Relaxed structures from a DFT study of these cases:
- an O vacancy near the interface of amorphous Al2O3 on amorphous InGa3Zn2O8
- an O vacancy with added 2 H near the interface of amorphous Al2O3 on amorphous InGa3Zn2O8

They can include metastable forms and reference structures, such as a clean host or a free molecule. Learned potentials proposed many of the starting structures, and made any amorphous part.

A periodic cell (Al52Ga30H2In10O157Zn20, charge +4), relaxed in r2SCAN:
271
Lattice="11 0 0 0 11 0 0 0 25.3497" pbc="T T T"
Ga 8.357 3.804 0.213
O 7.849 9.38 0.278
O 0.286 9.928 0.318
In 2.523 3.907 0.359
Zn 7.217 0.244 0.475
Zn 3.646 0.712 0.625
Ga 5.583 5.191 0.922
O 5.905 7.158 0.948
Ga 3.223 7.262 1.04
Ga 9.575 9.119 0.957
O 3.716 5.472 1.123
O 5.811 3.141 1.205
O 8.879 5.396 1.172
In 10.871 6.146 1.152
O 1.407 7.727 1.239
O 3.009 2.339 1.641
O 8.989 2.772 1.652
Zn 10.926 2.902 1.681
O 0.437 1.028 1.787
Zn 1.47 9.72 1.896
O 3.216 10.419 1.988
O 6.298 0.301 2.163
O 9.841 7.722 2.349
O 9.095 10.428 2.309
O 0.733 4.517 2.371
Ga 6.061 2.033 2.607
O 3.918 7.882 2.687
O 6.002 5.425 2.798
Zn 8.276 6.382 2.777
Ga 5.656 7.286 2.931
Ga 10.417 0.356 3.158
Zn 8.585 3.67 3.239
Ga 2.761 1.986 3.368
O 7.277 7.957 3.364
In 7.327 10.004 3.454
O 0.487 9.801 3.678
Ga 3.76 10.046 3.653
O 4.627 2.434 3.854
Zn 4.771 4.491 3.858
Ga 10.791 8.033 3.871
O 7.264 2.337 4.01
O 1.12 6.797 3.984
Ga 1.287 4.907 4.075
O 8.748 5.193 4.302
Zn 3.028 7.149 4.327
O 2.665 0.456 4.436
O 10.07 1.65 4.439
O 5.416 10.009 4.439
O 1.766 2.95 4.605
O 3.148 5.172 4.699
O 5.092 7.281 5.099
O 3.046 8.957 5.118
O 8.416 10.563 5.202
Ga 8.359 1.46 5.287
Ga 5.518 2.399 5.527
Zn 1.298 9.613 5.492
O 5.895 4.199 5.605
O 10.555 8.28 5.73
Zn 10.717 3 5.791
O 0.564 4.807 5.865
Ga 4.827 8.93 5.889
Zn 2.242 1.347 6.037
In 7.863 4.952 6.186
Zn 4.897 5.841 6.279
O 6.741 1.34 6.387
O 8.847 2.911 6.5
In 2.447 4.053 6.567
O 3.961 2.257 6.704
Zn 10.902 6.44 6.768
In 9.071 9.296 6.77
O 4.854 10.339 7.117
O 1.093 2.398 7.26
O 9.17 5.985 7.402
O 7.099 8.978 7.391
O 1.308 10.156 7.374
Ga 6.669 10.808 7.453
O 6.341 5.895 7.573
O 3.761 5.095 7.708
H 1.95 10.771 7.788
O 1.369 7.143 7.856
O 8.64 0.146 8.054
O 4.174 8.066 8.15
Ga 4.426 1.681 8.419
In 8.054 2.234 8.463
Ga 0.967 8.719 8.594
O 10.114 8.974 8.661
Zn 2.998 6.554 8.822
In 6.214 7.572 8.782
Ga 4.136 9.769 8.76
O 3.207 0.356 8.925
O 6.077 0.967 8.863
Ga 5.456 4.673 8.874
Ga 0.384 2.606 9.007
O 7.159 3.968 9.069
Zn 8.85 5.193 9.169
O 9.725 3.281 9.401
O 4.447 3.137 9.529
O 0.116 0.875 9.706
O 1.609 3.827 9.72
Ga 9.532 10.88 9.762
O 4.931 6.116 9.944
O 7.809 7.112 9.976
Ga 9.437 7.907 10.091
O 10.267 6.301 10.189
O 1.852 9.273 10.203
O 5.484 9.614 10.17
Zn 1.816 0.214 10.309
O 8.237 1.091 10.511
O 2.297 6.619 10.719
Zn 6.395 0.442 10.759
Ga 3.087 3.308 10.753
H 5.304 9.028 10.928
In 0.698 5.22 11.145
O 9.574 9.507 11.064
O 2.449 1.681 11.444
In 9.18 2.615 11.65
Ga 4.238 6.357 11.687
Ga 1.935 8.152 11.748
Zn 7.617 6.275 11.804
O 3.558 4.572 12.006
O 5.266 1.193 12.109
O 0.047 3.421 12.075
O 8.275 4.513 12.095
O 5.896 7.116 12.244
Ga 0.98 1.552 12.711
Zn 3.681 0.526 12.773
O 10.252 0.977 12.784
O 3.405 7.706 12.817
O 8.396 7.848 12.928
O 0.496 8.301 12.911
Ga 9.73 9.139 12.907
O 0.639 5.63 13.219
O 2 10.948 13.318
Ga 6.233 1.976 13.457
Ga 6.672 8.312 13.509
O 8.066 2.152 13.565
O 6.049 3.781 13.618
O 6.532 10.127 13.694
Zn 4.144 4.123 13.754
Al 7.89 4.16 13.8
Al 0.218 4.058 13.905
O 1.432 2.72 13.987
Al 0.654 7.048 14.228
O 9.697 10.037 14.485
Ga 9.443 0.953 14.585
O 9.555 4.037 14.568
O 7.508 5.678 14.726
Al 3.724 7.578 14.709
O 4.206 5.773 14.881
O 5.754 7.668 15.029
O 3.419 9.356 15.038
O 5.493 1.416 15.087
Al 2.025 10.47 15.061
O 2.098 6.866 15.161
O 10.326 7.298 15.313
Al 6.466 10.886 15.274
O 3.338 3.477 15.475
Al 5.875 5.843 15.564
O 0.891 4.332 15.716
Al 8.756 6.539 15.73
O 10.564 1.938 15.836
Al 1.542 2.527 15.78
Al 2.56 5.197 15.791
O 8.043 0.441 15.868
O 2.349 0.954 15.944
Al 9.984 9.008 15.997
O 0.734 9.661 15.983
O 8.279 8.264 16.069
Al 4.815 2.752 16.175
Al 9.8 3.57 16.365
O 5.84 4.188 16.429
O 5.769 9.841 16.473
Al 6.617 8.259 16.721
Al 4.107 9.382 16.695
O 8.12 2.904 16.942
O 9.025 5.204 16.899
O 4.106 7.67 16.976
O 6.737 6.419 17.125
Al 7.349 4.47 17.346
Al 8.025 1.239 17.461
O 2.642 5.343 17.541
O 2.977 10.229 17.622
O 4.383 1.984 17.651
O 1.641 2.599 17.697
Al 1.228 9.651 17.722
Al 2.771 1.046 17.885
O 10.268 9.153 18.033
O 10.415 3.497 18.144
Al 2.954 7.004 18.131
O 1.487 7.988 18.204
O 6.602 0.651 18.317
Al 1.313 4.362 18.341
O 9.442 0.836 18.445
O 6.922 8.583 18.441
O 1 0.242 18.531
Al 0.009 1.826 18.495
O 0.226 5.746 18.582
Al 9.556 5.092 18.924
Al 7.341 6.883 18.911
Al 10.856 7.46 18.93
O 9.094 6.906 19.033
O 7.581 4.838 19.063
Al 5.213 1.604 19.206
Al 9.535 10.264 19.311
Al 6.465 10.109 19.362
O 3.48 0.97 19.653
O 4.832 9.382 19.683
O 3.553 6.824 19.763
O 2.02 4.251 20.045
O 6.029 2.973 20.119
O 6.075 6.51 20.11
O 0.58 1.921 20.2
O 8.044 10.076 20.214
Al 1.091 0.169 20.438
Al 6.245 4.759 20.517
O 5.813 0.515 20.625
O 2.215 9.755 20.593
O 9.86 4.736 20.654
O 0.273 7.531 20.658
Al 4.996 7.87 20.666
O 10.541 10.343 20.729
Al 3.876 10.519 20.659
Al 3.036 5.526 20.819
Al 1.411 3.039 21.217
O 4.478 4.686 21.447
Al 6.662 1.882 21.452
Al 0.122 5.855 21.503
Al 1.819 8.159 21.525
O 6.296 8.633 21.722
O 1.868 6.254 21.914
O 3.676 8.138 21.936
Al 7.708 9.579 21.884
O 8.344 2.359 21.955
O 7.275 4.904 22.034
Al 8.966 4.221 22.129
O 1.101 0.428 22.245
O 2.788 2.457 22.237
O 0.494 3.966 22.366
O 4.008 10.922 22.482
Al 4.223 3.405 22.646
Al 10.723 10.199 22.552
O 9.205 9.071 22.699
O 5.714 2.472 22.834
O 9.9 6.036 22.781
O 7.225 0.082 22.887
Al 2.573 0.83 23.02
O 0.903 8.851 23.039
Al 8.555 1.367 23.441
Al 6.666 5.768 23.46
Al 9.34 7.49 23.518
Al 5.485 10.747 23.47
Al 4.268 7.92 23.551
O 5.114 6.432 23.714
O 10.061 0.494 23.873
O 9.332 3.766 23.938
Al 0.092 3.981 24.037
O 7.687 7.11 24.032
O 5.431 9.14 24.251
O 4.116 3.462 24.421
O 2.182 0.565 24.694
Al 5.794 2.618 24.727
O 2.92 8.045 24.711
O 7.609 1.95 24.845
O 6.694 4.533 24.811
Al 1.083 8.428 24.778
O 5.274 0.823 24.899
O 0.976 5.185 24.983
O 10.309 7.739 25.003
O 0.577 2.629 25.097
Al 6.682 8.16 25.067
Al 0.463 0.777 25.217

A periodic cell (Al52Ga30H2In10O157Zn20, charge +4), relaxed in r2SCAN:
271
Lattice="11 0 0 0 11 0 0 0 25.3497" pbc="T T T"
O 7.861 9.374 0.202
Ga 8.335 3.901 0.258
O 0.306 9.915 0.322
In 2.518 3.876 0.423
Zn 7.469 0.297 0.65
O 5.626 7.153 0.642
Zn 3.625 0.723 0.732
Ga 5.556 5.219 0.945
Ga 9.579 9.123 0.909
Ga 3.447 7.287 0.962
O 3.693 5.434 1.147
O 8.899 5.505 1.079
O 5.808 3.199 1.216
In 10.949 6.209 1.203
O 1.533 7.732 1.181
O 8.989 2.861 1.645
Zn 10.934 2.92 1.705
O 0.365 1.042 1.769
O 2.971 2.32 1.758
Zn 1.46 9.617 1.938
O 3.154 10.441 2.09
O 6.248 0.36 2.187
O 8.965 10.546 2.151
O 9.828 7.795 2.295
O 0.712 4.542 2.351
Ga 6.011 2.097 2.635
Zn 8.238 6.415 2.705
O 3.931 7.866 2.69
O 5.98 5.526 2.795
Ga 10.282 0.405 3.107
O 7.217 8.025 3.123
Zn 8.647 3.7 3.297
Ga 5.577 7.312 3.297
Ga 2.722 1.992 3.522
In 7.249 10.039 3.474
O 0.332 9.84 3.628
Ga 3.779 10.111 3.733
Zn 4.696 4.565 3.822
O 4.593 2.515 3.896
O 0.929 6.801 3.904
Ga 10.614 8.072 3.935
O 7.236 2.459 3.979
Ga 1.201 4.911 4.092
Zn 2.808 7.186 4.185
O 9.993 1.817 4.287
O 8.692 5.293 4.277
O 5.4 9.918 4.538
O 2.721 0.501 4.641
O 1.676 3.043 4.58
O 3.09 5.261 4.663
O 2.939 8.925 5.028
O 8.531 10.677 5.027
O 5.119 7.287 5.144
Ga 8.322 1.543 5.223
Zn 1.327 10.015 5.261
Ga 5.478 2.506 5.559
O 5.875 4.295 5.612
O 10.113 8.156 5.679
Zn 10.772 2.909 5.799
O 0.494 4.812 5.873
Ga 4.584 8.854 6.027
O 6.669 1.297 6.237
In 7.818 5.034 6.186
Zn 4.803 5.855 6.314
O 8.805 2.925 6.47
In 2.394 3.945 6.51
Zn 2.648 0.783 6.726
Zn 10.778 6.468 6.666
In 8.956 9.5 6.744
O 3.996 2.361 6.796
O 4.453 10.502 7.022
O 1.279 10.383 7.114
O 1.064 2.415 7.317
O 6.923 9.183 7.257
Ga 6.258 10.883 7.335
O 9.124 5.939 7.466
O 6.256 6.095 7.618
O 1.301 7.255 7.596
O 3.666 5.081 7.7
O 4.063 8.16 7.859
O 8.793 0.241 8.054
Ga 0.961 8.919 8.155
In 8.008 2.217 8.397
O 10.115 8.975 8.54
Ga 4.484 1.953 8.572
Zn 2.849 6.618 8.626
O 6.105 1.118 8.764
In 6.083 7.841 8.824
Ga 3.872 9.826 8.789
O 3.243 0.648 8.937
O 7.074 3.999 8.941
Ga 5.421 4.876 8.876
Ga 0.315 2.647 8.985
Zn 8.734 5.115 9.152
O 9.633 3.259 9.438
O 4.477 3.356 9.707
O 1.527 3.814 9.823
O 2.034 9.394 9.815
Ga 9.514 10.909 9.77
O 0.047 0.997 9.896
O 4.811 6.326 9.91
Ga 9.402 7.925 9.911
O 5.37 9.648 9.851
O 7.671 7.419 10.039
Zn 1.785 0.349 10.097
O 9.893 6.226 10.369
O 1.885 6.648 10.381
Zn 6.297 0.194 10.614
O 8.139 0.988 10.553
Ga 3.042 3.466 10.836
O 9.707 9.471 10.993
In 0.521 5.245 11.087
Ga 1.922 8.175 11.342
O 2.437 1.724 11.505
In 9.069 2.558 11.601
Zn 7.794 6.303 11.729
Ga 4.396 6.527 11.691
O 3.53 4.784 12.048
O 5.317 1.07 12.094
O 10.922 3.444 12.1
O 8.207 4.445 12.1
O 3.449 8.006 12.311
Ga 0.844 1.767 12.549
O 6.007 6.847 12.51
Zn 3.634 0.559 12.641
O 10.263 0.924 12.77
O 0.67 8.426 12.803
Ga 9.779 9.117 12.825
O 8.47 7.814 12.975
H 1.584 10.082 13.14
O 0.682 5.657 13.168
Ga 6.259 1.835 13.463
O 2.046 10.865 13.513
O 8.094 2.099 13.615
Ga 6.722 8.217 13.564
O 6.06 3.651 13.704
Zn 4.241 4.231 13.716
H 3.495 8.968 13.733
Al 7.886 4.092 13.805
O 6.552 10.004 13.828
O 1.421 2.737 13.937
Al 0.226 4.113 13.906
Al 0.855 7.11 14.107
O 9.753 9.983 14.444
Ga 9.466 0.894 14.578
O 9.578 4.064 14.596
O 3.522 9.154 14.713
O 7.581 5.611 14.76
O 5.515 1.315 15.114
O 4.32 5.732 15.084
O 2.232 6.824 15.146
O 10.478 7.26 15.185
O 5.872 7.592 15.203
Al 3.943 7.496 15.326
O 3.386 3.45 15.421
Al 2.316 10.371 15.395
Al 6.446 10.786 15.382
Al 6.018 5.745 15.643
Al 8.952 6.413 15.634
Al 1.548 2.513 15.716
O 0.925 4.317 15.698
O 10.61 1.909 15.82
Al 2.605 5.111 15.782
O 8.068 0.344 15.904
O 2.449 1.018 15.918
Al 10.08 8.931 15.888
O 0.814 9.581 15.985
Al 4.862 2.704 16.134
O 8.448 8.118 16.113
Al 9.837 3.517 16.372
O 5.936 4.091 16.469
O 5.777 9.708 16.6
Al 6.807 8.18 16.757
O 9.088 5.161 16.926
O 8.2 2.83 16.979
O 4.038 7.678 17.125
O 6.767 6.338 17.229
O 2.98 10.159 17.263
Al 7.425 4.386 17.397
Al 8.068 1.157 17.49
O 2.654 5.262 17.538
O 4.457 1.948 17.637
O 1.681 2.579 17.674
Al 4.43 9.316 17.659
Al 1.195 9.59 17.741
Al 2.818 1.067 17.829
O 10.337 9.117 18.094
O 10.49 3.476 18.154
Al 2.867 6.872 18.197
Al 1.308 4.312 18.349
O 1.527 7.976 18.298
O 6.667 0.539 18.372
O 9.54 0.805 18.417
O 1.108 0.209 18.493
Al 0.082 1.791 18.468
O 6.974 8.5 18.511
O 0.273 5.75 18.563
Al 9.617 5.059 18.939
Al 7.379 6.772 18.97
Al 10.859 7.439 18.995
O 7.656 4.74 19.112
O 9.124 6.852 19.104
Al 5.288 1.51 19.195
Al 9.625 10.274 19.331
O 4.724 9.324 19.411
O 3.514 0.86 19.561
Al 6.558 9.962 19.574
O 3.588 6.735 19.773
O 2.008 4.239 20.062
O 6.087 6.38 20.127
O 0.641 1.89 20.175
O 6.126 2.8 20.176
O 8.172 10.22 20.266
Al 1.168 0.157 20.44
Al 6.272 4.606 20.543
O 5.718 0.352 20.612
Al 5.003 7.749 20.584
O 2.264 9.743 20.569
O 9.953 4.702 20.66
O 0.307 7.475 20.712
O 10.643 10.299 20.73
Al 3.935 10.491 20.706
Al 3.077 5.449 20.859
Al 1.428 3.006 21.235
O 6.375 8.79 21.214
O 4.503 4.534 21.378
Al 1.845 8.169 21.534
Al 6.721 1.666 21.567
Al 0.194 5.805 21.57
O 3.759 8.255 21.823
O 1.959 6.262 21.95
Al 7.745 9.647 21.903
O 8.4 2.348 21.955
O 7.32 4.852 22.027
Al 8.994 4.198 22.085
O 1.129 0.44 22.245
O 2.807 2.428 22.234
O 0.556 3.971 22.394
O 4.001 10.934 22.514
Al 10.754 10.223 22.572
Al 4.253 3.343 22.666
O 9.219 9.077 22.709
O 7.113 0.12 22.77
O 9.909 5.962 22.82
O 5.733 2.407 22.869
O 0.947 8.869 23.032
Al 2.579 0.829 23.07
O 5.117 6.416 23.284
Al 6.672 5.753 23.413
Al 9.363 7.467 23.521
Al 4.3 7.913 23.453
Al 5.47 10.826 23.536
Al 8.805 1.731 23.581
O 10.115 0.553 23.908
O 9.367 3.591 23.93
O 7.671 7.128 23.954
O 5.526 9.12 24.034
Al 0.135 3.989 24.068
O 4.116 3.452 24.431
O 2.992 8.043 24.628
O 2.201 0.548 24.736
Al 5.783 2.586 24.773
O 6.697 4.574 24.798
Al 1.146 8.423 24.778
O 7.606 1.946 24.89
O 5.217 0.834 24.966
O 0.984 5.2 24.997
O 10.359 7.735 24.969
Al 6.681 8.182 25.02
O 0.638 2.635 25.103
Al 0.495 0.771 25.273

A periodic cell (Al52Ga30H2In10O157Zn20, charge +3, net moment 1 μB), relaxed in r2SCAN:
271
Lattice="11 0 0 0 11 0 0 0 25.3497" pbc="T T T"
O 7.866 9.377 0.188
Ga 8.335 3.916 0.254
O 0.306 9.914 0.314
In 2.513 3.874 0.428
O 5.614 7.146 0.605
Zn 7.503 0.308 0.669
Zn 3.623 0.718 0.739
Ga 5.552 5.218 0.945
Ga 9.579 9.122 0.906
Ga 3.45 7.286 0.954
O 3.69 5.434 1.132
O 8.9 5.518 1.066
O 5.804 3.204 1.208
In 10.954 6.21 1.211
O 1.535 7.733 1.169
O 8.994 2.87 1.627
Zn 10.936 2.912 1.711
O 0.355 1.034 1.766
O 2.966 2.314 1.755
Zn 1.456 9.616 1.94
O 3.16 10.421 2.079
O 8.962 10.557 2.131
O 6.249 0.367 2.18
O 0.726 4.534 2.337
O 9.826 7.8 2.287
Ga 6.013 2.106 2.635
Zn 8.231 6.415 2.704
O 3.932 7.852 2.68
O 5.982 5.536 2.786
Ga 10.27 0.405 3.118
O 7.209 8.036 3.084
Zn 8.674 3.693 3.3
Ga 5.576 7.32 3.306
Ga 2.728 2.003 3.528
In 7.245 10.045 3.475
O 0.326 9.839 3.618
Ga 3.774 10.126 3.737
Zn 4.713 4.576 3.842
O 4.596 2.521 3.891
O 0.924 6.796 3.867
Ga 10.61 8.067 3.934
O 7.251 2.473 3.954
Ga 1.205 4.908 4.086
Zn 2.802 7.186 4.177
O 9.988 1.85 4.264
O 8.695 5.298 4.268
O 5.398 9.904 4.525
O 2.72 0.507 4.634
O 1.674 3.049 4.576
O 3.087 5.268 4.652
O 2.936 8.924 5.015
O 8.568 10.69 4.99
O 5.125 7.283 5.144
Ga 8.313 1.553 5.213
Zn 1.331 10.026 5.249
Ga 5.454 2.505 5.573
O 5.874 4.293 5.605
O 10.095 8.142 5.668
Zn 10.763 2.914 5.806
O 0.488 4.817 5.862
Ga 4.579 8.851 6.028
O 6.651 1.269 6.185
In 7.824 5.035 6.187
Zn 4.811 5.859 6.329
O 8.792 2.927 6.464
In 2.388 3.963 6.52
Zn 10.779 6.471 6.672
In 8.97 9.519 6.736
Zn 2.584 0.815 6.769
O 3.981 2.37 6.795
O 4.441 10.502 7.014
O 1.237 10.386 7.093
O 6.93 9.191 7.234
O 1.065 2.412 7.307
Ga 6.246 10.883 7.325
O 9.135 5.928 7.47
O 6.274 6.088 7.617
O 1.306 7.256 7.586
O 3.671 5.089 7.705
O 4.079 8.151 7.845
O 8.813 0.254 8.039
Ga 0.961 8.921 8.152
In 8.023 2.22 8.412
O 10.113 8.977 8.542
Ga 4.476 1.959 8.574
Zn 2.853 6.627 8.631
O 6.108 1.132 8.742
In 6.099 7.848 8.813
Ga 3.865 9.826 8.781
O 3.218 0.663 8.918
Ga 5.442 4.879 8.892
Ga 0.336 2.631 8.995
O 7.094 4.004 8.966
Zn 8.756 5.11 9.16
O 9.654 3.257 9.444
O 4.494 3.362 9.713
O 1.543 3.817 9.816
O 2.055 9.38 9.785
O 5.38 9.658 9.827
Ga 9.536 10.903 9.756
O 0.074 0.984 9.899
O 4.83 6.337 9.913
Ga 9.409 7.923 9.914
O 7.676 7.418 10.045
Zn 1.814 0.322 10.162
O 9.9 6.224 10.387
O 1.909 6.653 10.397
O 8.154 0.989 10.538
Zn 6.313 0.197 10.596
Ga 3.056 3.472 10.84
O 9.706 9.469 10.999
In 0.541 5.245 11.086
Ga 1.934 8.195 11.346
O 2.454 1.742 11.524
In 9.075 2.557 11.6
Zn 7.799 6.296 11.725
Ga 4.399 6.535 11.691
O 5.338 1.053 12.086
O 10.93 3.444 12.104
O 8.203 4.437 12.114
O 3.538 4.798 12.054
O 3.455 8.009 12.333
O 6.012 6.84 12.518
Zn 3.638 0.494 12.574
Ga 0.854 1.759 12.553
O 10.261 0.935 12.785
O 0.667 8.416 12.819
Ga 9.784 9.105 12.823
O 8.476 7.8 12.994
O 0.692 5.647 13.179
H 1.563 10.095 13.151
Ga 6.253 1.826 13.462
O 2.034 10.867 13.535
O 8.09 2.098 13.634
Ga 6.725 8.21 13.563
O 6.053 3.642 13.728
Zn 4.236 4.226 13.715
H 3.495 8.97 13.746
Al 7.882 4.078 13.814
O 6.556 9.993 13.843
Al 0.223 4.106 13.903
O 1.404 2.73 13.956
Al 0.858 7.103 14.109
O 9.749 9.98 14.443
Ga 9.466 0.893 14.58
O 9.579 4.066 14.607
O 3.517 9.151 14.728
O 7.578 5.596 14.777
O 5.522 1.31 15.127
O 4.316 5.725 15.095
O 2.229 6.819 15.161
O 10.482 7.25 15.193
O 5.872 7.584 15.21
Al 3.941 7.491 15.328
O 3.381 3.445 15.431
Al 2.306 10.372 15.392
Al 6.449 10.782 15.389
Al 6.013 5.738 15.65
Al 8.955 6.404 15.632
Al 1.544 2.51 15.726
O 0.919 4.312 15.719
O 10.607 1.903 15.846
Al 2.602 5.105 15.788
O 8.072 0.335 15.916
O 2.441 1.013 15.938
Al 10.079 8.924 15.874
O 0.806 9.58 15.998
Al 4.862 2.699 16.134
O 8.452 8.108 16.121
Al 9.842 3.517 16.378
O 5.929 4.088 16.487
O 5.778 9.704 16.608
Al 6.808 8.175 16.758
O 9.09 5.161 16.937
O 8.201 2.83 16.985
O 4.039 7.674 17.13
O 6.765 6.334 17.237
O 2.976 10.154 17.276
Al 7.424 4.385 17.4
Al 8.069 1.156 17.493
O 2.655 5.258 17.546
O 4.455 1.943 17.641
O 1.68 2.578 17.688
Al 4.428 9.312 17.66
Al 2.815 1.063 17.833
Al 1.192 9.587 17.75
O 10.34 9.113 18.122
O 10.488 3.477 18.163
Al 2.867 6.87 18.2
Al 1.304 4.312 18.349
O 1.527 7.972 18.305
O 6.668 0.537 18.377
O 9.537 0.806 18.429
O 1.103 0.208 18.5
Al 0.08 1.79 18.467
O 6.977 8.497 18.514
O 0.272 5.751 18.569
Al 9.616 5.056 18.942
Al 7.378 6.77 18.972
Al 10.855 7.44 19
O 7.655 4.735 19.117
O 9.122 6.848 19.115
Al 5.286 1.504 19.196
Al 9.624 10.275 19.34
O 4.725 9.319 19.413
O 3.512 0.856 19.568
Al 6.557 9.959 19.574
O 3.588 6.734 19.778
O 2.003 4.24 20.066
O 6.085 6.376 20.126
O 0.636 1.891 20.18
O 6.125 2.795 20.176
O 8.169 10.219 20.27
Al 1.165 0.16 20.444
Al 6.273 4.602 20.54
O 5.716 0.347 20.613
Al 5.004 7.744 20.59
O 2.256 9.743 20.567
O 9.954 4.697 20.662
O 0.305 7.473 20.717
O 10.638 10.306 20.741
Al 3.931 10.482 20.709
Al 3.077 5.447 20.861
Al 1.426 3.006 21.236
O 6.377 8.785 21.215
O 4.5 4.525 21.371
Al 1.842 8.171 21.535
Al 6.72 1.661 21.566
Al 0.195 5.802 21.572
O 3.757 8.27 21.819
Al 7.742 9.645 21.906
O 8.398 2.345 21.953
O 7.319 4.85 22.024
O 1.961 6.264 21.951
Al 8.992 4.197 22.085
O 1.131 0.442 22.249
O 2.805 2.426 22.233
O 0.56 3.975 22.396
O 3.999 10.935 22.514
Al 10.752 10.226 22.578
Al 4.252 3.34 22.664
O 9.218 9.076 22.709
O 7.111 0.12 22.769
O 9.904 5.963 22.816
O 5.732 2.405 22.866
O 0.946 8.871 23.03
Al 2.58 0.83 23.074
O 5.119 6.425 23.236
Al 6.669 5.757 23.405
Al 4.303 7.918 23.448
Al 9.362 7.467 23.522
Al 5.469 10.831 23.538
Al 8.802 1.732 23.582
O 10.111 0.554 23.906
O 9.366 3.591 23.924
O 7.668 7.131 23.946
O 5.527 9.123 24.029
Al 0.134 3.986 24.07
O 4.113 3.456 24.426
O 2.992 8.04 24.617
O 2.199 0.546 24.738
Al 5.779 2.585 24.773
O 6.695 4.578 24.789
Al 1.146 8.422 24.776
O 7.601 1.943 24.885
O 5.203 0.841 24.959
O 0.98 5.2 24.995
O 10.361 7.733 24.963
Al 6.683 8.188 25.017
O 0.638 2.63 25.098
Al 0.494 0.768 25.277
